Relaxed surfaces of RhPd4Al4Ga2 (P-3m1)

Miller indices refer to the conventional cell with roughly a = 4.2 Å, c = 10.4 Å. A slab's termination, or an adsorbate's site, needn't be the most stable one. Unless it was free, the lattice is the bulk crystal's, which may come from another functional.

A (0001) slab (4 Al, 2 Ga, 4 Pd and 1 Rh atoms), relaxed in RPBE:
11
Lattice="4.3333 0 0 -2.1666 3.7527 0 0 0 23.4288" pbc="T T F"
Ga 0 2.502 7.126
Pd 2.167 1.251 8.225
Al 0 0 9.028
Pd 0 2.502 9.988
Al 2.167 1.251 10.836
Rh 0 0 11.714
Al 0 2.502 12.593
Pd 2.167 1.251 13.441
Al 0 0 14.401
Pd 0 2.502 15.204
Ga 2.167 1.251 16.302

A (0001) slab with CO added as an adsorbate (12 Al, 1 C, 6 Ga, 1 O, 12 Pd and 3 Rh atoms), relaxed in RPBE with the first 18 atoms held:
35
Lattice="0 7.5055 0 -6.4999 3.7527 0 0 0 23.4288" pbc="T T F"
Ga -4.333 2.502 5.876
Ga 0 2.502 5.876
Ga -2.167 6.255 5.876
Pd -2.167 1.251 6.975
Pd -4.333 5.004 6.975
Pd 0 5.004 6.975
Al 0 0 7.778
Al -2.167 3.753 7.778
Al -4.333 7.505 7.778
Pd -4.333 2.502 8.738
Pd 0 2.502 8.738
Pd -2.167 6.255 8.738
Al -2.167 1.251 9.586
Al -4.333 5.004 9.586
Al 0 5.004 9.586
Rh 0 0 10.464
Rh -2.167 3.753 10.464
Rh -4.333 7.505 10.464
Al -4.336 2.505 11.328
Al -6.485 6.246 11.348
Al -2.171 6.255 11.328
Pd -2.153 1.262 12.184
Pd -0.003 4.986 12.184
Pd -4.33 5.002 12.274
Al -2.122 3.727 13.118
Al -6.489 3.79 13.143
Al -4.36 7.477 13.143
Pd -2.151 6.26 13.933
Pd -4.331 9.991 13.933
Pd -0.036 2.523 14.15
Ga -2.285 8.68 15.023
Ga -6.493 8.898 15.023
Ga -3.902 4.755 15.154
C -5.604 5.738 16.02
O -5.942 5.933 17.132

A (0001) slab with CO added as an adsorbate (12 Al, 1 C, 6 Ga, 1 O, 12 Pd and 3 Rh atoms), relaxed in RPBE with the first 18 atoms held:
35
Lattice="0 7.5055 0 -6.4999 3.7527 0 0 0 23.4288" pbc="T T F"
Ga -4.333 2.502 5.876
Ga 0 2.502 5.876
Ga -2.167 6.255 5.876
Pd -2.167 1.251 6.975
Pd -4.333 5.004 6.975
Pd 0 5.004 6.975
Al 0 0 7.778
Al -2.167 3.753 7.778
Al -4.333 7.505 7.778
Pd -4.333 2.502 8.738
Pd 0 2.502 8.738
Pd -2.167 6.255 8.738
Al -2.167 1.251 9.586
Al -4.333 5.004 9.586
Al 0 5.004 9.586
Rh 0 0 10.464
Rh -2.167 3.753 10.464
Rh -4.333 7.505 10.464
Al -4.333 2.502 11.342
Al 0 2.502 11.343
Al -2.166 6.254 11.343
Pd -2.166 1.25 12.188
Pd -4.333 5.003 12.187
Pd 0 5.003 12.187
Al 0.001 0 13.159
Al -2.165 3.752 13.16
Al -4.333 7.504 13.159
Pd -6.498 6.254 13.956
Pd -2.165 6.254 13.955
Pd -4.333 10.006 13.954
Ga -2.165 1.251 15.034
Ga -4.333 5.002 15.032
Ga -6.499 8.755 15.033
C -5.507 5.171 19.267
O -5.987 6.131 19.65

A (0001) slab with CO added as an adsorbate (12 Al, 1 C, 6 Ga, 1 O, 12 Pd and 3 Rh atoms), relaxed in RPBE with the first 18 atoms held:
35
Lattice="0 7.5055 0 -6.4999 3.7527 0 0 0 23.4288" pbc="T T F"
Ga -4.333 2.502 5.876
Ga 0 2.502 5.876
Ga -2.167 6.255 5.876
Pd -2.167 1.251 6.975
Pd -4.333 5.004 6.975
Pd 0 5.004 6.975
Al 0 0 7.778
Al -2.167 3.753 7.778
Al -4.333 7.505 7.778
Pd -4.333 2.502 8.738
Pd 0 2.502 8.738
Pd -2.167 6.255 8.738
Al -2.167 1.251 9.586
Al -4.333 5.004 9.586
Al 0 5.004 9.586
Rh 0 0 10.464
Rh -2.167 3.753 10.464
Rh -4.333 7.505 10.464
Al -0.008 2.505 11.327
Al -2.161 6.258 11.326
Al -4.334 9.999 11.327
Pd -4.335 5.003 12.161
Pd -0.002 5.003 12.191
Pd -2.168 8.755 12.191
Al -2.157 3.743 13.179
Al -4.337 7.519 13.179
Al -0.015 7.497 13.178
Pd -0.001 2.497 13.946
Pd -2.174 6.25 13.944
Pd -4.338 10.009 13.946
Ga -4.335 5.003 14.801
Ga -0.002 5.001 15.059
Ga -2.17 8.756 15.059
C -4.35 4.994 16.839
O -4.362 4.987 17.991

A (0001) slab (12 Al, 6 Ga, 12 Pd and 3 Rh atoms), relaxed in RPBE with the first 18 atoms held:
33
Lattice="0 7.5055 0 -6.4999 3.7527 0 0 0 23.4288" pbc="T T F"
Ga -4.333 2.502 5.876
Ga 0 2.502 5.876
Ga -2.167 6.255 5.876
Pd -2.167 1.251 6.975
Pd -4.333 5.004 6.975
Pd 0 5.004 6.975
Al 0 0 7.778
Al -2.167 3.753 7.778
Al -4.333 7.505 7.778
Pd -4.333 2.502 8.738
Pd 0 2.502 8.738
Pd -2.167 6.255 8.738
Al -2.167 1.251 9.586
Al -4.333 5.004 9.586
Al 0 5.004 9.586
Rh 0 0 10.464
Rh -2.167 3.753 10.464
Rh -4.333 7.505 10.464
Al -4.332 2.503 11.343
Al -0.002 2.503 11.344
Al -2.167 6.253 11.343
Pd -4.336 5.005 12.19
Pd 0 5.006 12.184
Pd -2.169 8.755 12.184
Al -2.161 3.75 13.163
Al -6.494 3.75 13.158
Al -4.328 7.501 13.158
Pd -6.49 6.249 13.958
Pd -2.158 6.253 13.955
Pd -4.327 10 13.955
Ga -2.159 1.252 15.02
Ga -6.497 8.749 15.02
Ga -4.317 4.994 15.05
